Relaxed structures: Si0.78125Ge0.21875/Si0.90625Ge0.09375 on Si0.75Ge0.25(001)

Each layer is strained to the substrate's lattice, and an alloy is one quasirandom cell.

A superlattice of the two layers (Ge12Si84), relaxed in r2SCAN:
96
Lattice="7.7584 0 0 0 7.7584 0 0 0 32.6585" pbc="T T T"
Si 3.888 0.005 0.681
Si 7.75 0.002 0.678
Ge 3.887 3.876 0.689
Si 7.751 3.879 0.697
Si 1.936 0.023 2.009
Si 5.824 0 2.047
Si 1.918 3.858 2.051
Si 5.841 3.881 2.079
Si 1.933 1.926 3.395
Si 5.827 1.932 3.409
Ge 1.936 5.834 3.405
Si 5.824 5.828 3.419
Si 3.876 1.91 4.739
Si 0.005 1.931 4.764
Si 3.899 5.849 4.778
Si 7.74 5.829 4.792
Si 3.882 0.014 6.142
Si 7.757 0.007 6.134
Si 0.023 3.874 6.112
Ge 3.856 3.868 6.12
Si 1.931 0.021 7.484
Si 5.828 0.026 7.489
Si 1.91 3.859 7.509
Ge 5.85 3.855 7.517
Si 1.906 1.931 8.86
Si 5.852 1.907 8.884
Ge 1.931 5.827 8.885
Ge 5.827 5.856 8.911
Ge 3.877 1.907 10.228
Si 0.001 1.928 10.258
Si 0.006 5.829 10.308
Si 3.872 5.846 10.281
Si 0.003 0.01 11.643
Ge 3.882 3.891 11.647
Si 7.755 3.867 11.624
Si 3.875 7.745 11.654
Si 1.936 0.025 12.992
Si 5.822 0.001 12.998
Si 1.91 3.852 12.998
Si 5.849 3.876 13.014
Si 1.935 1.938 14.365
Si 5.823 1.936 14.357
Ge 1.93 5.818 14.365
Si 5.829 5.82 14.357
Si 3.883 1.942 15.708
Si 7.754 1.935 15.718
Si 3.907 5.815 15.724
Si 7.73 5.822 15.745
Si 3.888 0.002 17.062
Si 7.75 0.005 17.08
Si 3.886 3.875 17.069
Si 7.751 3.872 17.075
Si 1.944 0.001 18.406
Si 5.814 0.005 18.433
Si 1.942 3.877 18.415
Si 5.816 3.873 18.432
Si 1.944 1.933 19.763
Si 5.814 1.939 19.787
Si 1.941 5.824 19.755
Si 5.817 5.818 19.778
Si 0.007 1.934 21.117
Si 3.872 1.935 21.131
Si 0.011 5.822 21.115
Si 3.868 5.822 21.119
Si 0.006 0 22.474
Si 0.031 3.877 22.452
Si 3.848 3.883 22.463
Si 3.873 7.752 22.485
Si 1.935 0.003 23.841
Si 1.935 3.876 23.839
Ge 5.823 3.901 23.816
Si 5.823 7.737 23.819
Si 1.939 1.939 25.203
Ge 5.818 1.913 25.226
Si 1.915 5.819 25.181
Si 5.843 5.843 25.202
Si 0.03 1.938 26.586
Si 3.848 1.936 26.59
Si 0.006 5.822 26.562
Ge 3.874 5.824 26.565
Si 0.006 3.884 27.923
Si 3.873 3.86 27.945
Si 0.012 7.755 27.923
Si 3.867 0.02 27.955
Si 5.829 0.003 29.272
Si 1.936 3.881 29.292
Si 5.823 3.878 29.276
Si 1.929 7.757 29.297
Si 1.93 1.94 30.643
Si 5.829 1.938 30.624
Si 1.936 5.82 30.645
Si 5.823 5.822 30.625
Si 3.888 1.918 31.965
Si 7.75 1.944 31.996
Si 3.884 5.842 31.974
Si 7.753 5.816 31.994
